Relaxed crystal structures

AlGe (P-1), relaxed in revTPSS:
{"group": "P-1", "cell": {"a": 4.233, "b": 4.238, "c": 5.717, "alpha": 69.66, "beta": 72.31, "gamma": 61.01}, "sites": [["Al", "2i", 0.2462, 0.1041, 0.3048], ["Ge", "2i", 0.073, 0.207, 0.7877]]}
